Relaxed structures: P63/m Nb3Se4(10-10) on Fm-3m Cu(110)

1 cell of Nb3Se4(10-10) on 4 of Cu(110), with [0001] along [001]; the film is strained by +2.9% and +0.3% in the plane and −1.1% along its normal. The learned potential PET-MAD placed the film on the substrate, for up to three pairs of terminations. DFT then relaxed up to 6 Å on each side of the interface, with the rest of the substrate held and the rest of the film rigid, and the same atoms of each slab alone.

The interface (40 Cu, 12 Nb and 16 Se atoms), relaxed in r2SCAN+rVV10:
68
Lattice="0 3.5694 0 -10.0957 0 0 0 0 43.2" pbc="T T F"
Cu -8.83 1.783 7.492
Cu -6.306 1.783 7.492
Cu -3.782 1.783 7.492
Cu -1.258 1.783 7.492
Cu -10.092 3.568 8.627
Cu -7.568 3.568 8.627
Cu -5.044 3.568 8.627
Cu -2.52 3.568 8.627
Cu -8.829 1.785 9.924
Cu -6.305 1.785 9.924
Cu -3.781 1.785 9.924
Cu -1.257 1.785 9.924
Cu -10.094 0 11.159
Cu -7.57 0 11.159
Cu -5.046 0 11.159
Cu -2.523 0 11.159
Cu -8.834 1.785 12.398
Cu -6.31 1.785 12.398
Cu -3.786 1.785 12.398
Cu -1.262 1.785 12.398
Cu -5.049 3.569 13.63
Cu -7.587 3.569 13.668
Cu -2.513 3.569 13.668
Cu -0.002 3.569 13.677
Cu -8.848 1.783 14.936
Cu -6.324 1.784 14.89
Cu -3.774 1.783 14.88
Cu -1.261 1.783 14.934
Cu -5.059 3.568 16.071
Cu -7.582 3.567 16.174
Cu -2.517 3.567 16.197
Cu -0.009 3.568 16.217
Cu -6.335 1.781 17.418
Cu -3.789 1.782 17.39
Cu -8.831 1.784 17.498
Cu -1.274 1.783 17.479
Cu -5.099 3.564 18.473
Cu -7.566 3.567 18.644
Cu -10.066 0 18.675
Cu -2.564 3.565 18.752
Nb -4.218 1.776 20.137
Se -1.55 1.772 20.421
Se -5.526 3.561 21.479
Nb -2.889 3.558 21.856
Se -0.55 3.558 23.365
Se -3.596 1.771 23.829
Se -7.512 1.775 23.861
Nb -5.661 3.56 24.236
Nb -10.023 1.773 25.144
Nb -2.209 3.549 25.386
Nb -6.584 1.779 26.306
Se -8.645 3.567 26.685
Se -4.726 3.565 26.651
Se -1.577 1.761 27.162
Nb -9.313 1.771 28.647
Se -6.756 1.805 29.078
Se -0.454 3.553 30.072
Nb -7.992 0.018 30.507
Se -5.698 0.009 32.094
Se -2.588 1.788 32.343
Se -8.742 1.792 32.464
Nb -0.706 0.003 32.764
Nb -5.066 1.791 33.874
Nb -7.409 0.009 34.028
Nb -1.776 1.797 34.726
Se -10.054 0.009 35.284
Se -3.659 0.007 35.439
Se -6.798 1.795 35.777

The strained slab of P63/m Nb3Se4(10-10) alone (12 Nb and 16 Se atoms), relaxed in r2SCAN+rVV10:
28
Lattice="0 3.5694 0 -10.0957 0 0 0 0 28.8" pbc="T T F"
Nb -4.114 1.763 6.574
Se -1.645 1.762 6.738
Se -5.5 3.548 7.823
Nb -2.873 3.546 8.236
Se -0.522 3.548 9.77
Se -7.481 1.765 10.269
Se -3.571 1.761 10.251
Nb -5.628 3.549 10.64
Nb -9.993 1.763 11.549
Nb -2.177 3.539 11.794
Nb -6.552 1.769 12.714
Se -8.612 3.558 13.093
Se -4.693 3.555 13.059
Se -1.545 1.751 13.57
Nb -9.28 1.761 15.055
Se -6.724 1.795 15.486
Se -0.422 3.543 16.48
Nb -7.96 0.008 16.915
Se -5.665 3.568 18.502
Se -2.556 1.778 18.751
Se -8.709 1.782 18.872
Nb -0.674 3.562 19.173
Nb -5.033 1.781 20.283
Nb -7.376 3.568 20.436
Nb -1.744 1.787 21.134
Se -10.021 3.569 21.692
Se -3.627 3.567 21.848
Se -6.766 1.785 22.185

The interface (40 Cu, 12 Nb and 16 Se atoms), relaxed in r2SCAN+rVV10:
68
Lattice="0 3.5694 0 -10.0957 0 0 0 0 43.2" pbc="T T F"
Cu -8.83 1.783 7.428
Cu -6.306 1.783 7.428
Cu -3.782 1.783 7.428
Cu -1.258 1.783 7.428
Cu -10.092 3.568 8.564
Cu -7.568 3.568 8.564
Cu -5.044 3.568 8.564
Cu -2.52 3.568 8.564
Cu -8.829 1.785 9.861
Cu -6.305 1.785 9.861
Cu -3.781 1.785 9.861
Cu -1.257 1.785 9.861
Cu -10.094 0 11.096
Cu -7.57 0 11.096
Cu -5.046 0 11.096
Cu -2.523 0 11.096
Cu -8.834 1.785 12.334
Cu -6.31 1.785 12.334
Cu -3.786 1.785 12.334
Cu -1.262 1.785 12.334
Cu -7.577 0.002 13.601
Cu -5.059 0.002 13.606
Cu -2.535 0.001 13.601
Cu -0.008 0.001 13.593
Cu -8.847 1.788 14.829
Cu -3.807 1.792 14.835
Cu -1.286 1.782 14.834
Cu -6.324 1.789 14.856
Cu -7.601 0.004 16.118
Cu -5.072 0.01 16.123
Cu -2.55 0.005 16.1
Cu -0.033 0.002 16.078
Cu -8.887 1.779 17.329
Cu -6.361 1.79 17.382
Cu -3.814 1.784 17.356
Cu -1.289 1.799 17.375
Cu -5.069 0.02 18.58
Cu -0.068 0.002 18.551
Cu -7.679 3.562 18.58
Cu -2.53 3.556 18.551
Se -6.092 2.18 20.308
Se -9.127 0.396 20.66
Se -2.966 0.442 20.81
Nb -1.059 2.197 21.14
Nb -5.461 0.395 22.092
Nb -7.775 2.197 22.279
Nb -1.978 0.398 23.218
Se -4.07 2.191 23.597
Se -0.129 2.186 23.553
Se -7.147 0.408 24.057
Nb -4.747 0.399 25.53
Se -2.191 0.432 25.962
Se -5.985 2.18 26.956
Nb -3.427 2.215 27.391
Se -1.059 2.218 28.872
Se -4.093 0.413 29.348
Se -8.009 0.419 29.385
Nb -6.152 2.206 29.729
Nb -0.431 0.433 30.647
Nb -2.692 2.213 30.888
Nb -7.067 0.425 31.796
Se -5.21 2.21 32.142
Se -9.123 2.212 32.183
Se -2.064 0.428 32.665
Nb -9.813 0.428 34.159
Se -7.181 0.427 34.597
Se -0.951 2.213 35.66
Nb -8.584 2.215 35.828

The strained slab of P63/m Nb3Se4(10-10) alone (12 Nb and 16 Se atoms), relaxed in r2SCAN+rVV10:
28
Lattice="0 3.5694 0 -10.0957 0 0 0 0 28.8" pbc="T T F"
Se -5.998 2.217 6.673
Se -9.111 0.433 6.963
Se -2.721 0.433 7.101
Nb -0.898 2.218 7.654
Nb -5.358 0.432 8.402
Nb -7.767 2.216 8.556
Nb -1.947 0.435 9.622
Se -4.026 2.217 9.935
Se -0.087 2.221 10.076
Se -7.096 0.43 10.316
Nb -4.788 0.424 11.887
Se -2.231 0.458 12.319
Se -6.025 2.206 13.313
Nb -3.467 2.241 13.748
Se -1.099 2.244 15.229
Se -8.049 0.444 15.742
Se -4.134 0.439 15.705
Nb -6.192 2.232 16.086
Nb -0.472 0.459 17.004
Nb -2.733 2.239 17.245
Nb -7.107 0.451 18.153
Se -9.164 2.238 18.54
Se -5.25 2.236 18.499
Se -2.105 0.454 19.022
Nb -9.853 0.454 20.515
Se -7.221 0.453 20.954
Se -0.991 2.239 22.017
Nb -8.624 2.241 22.185
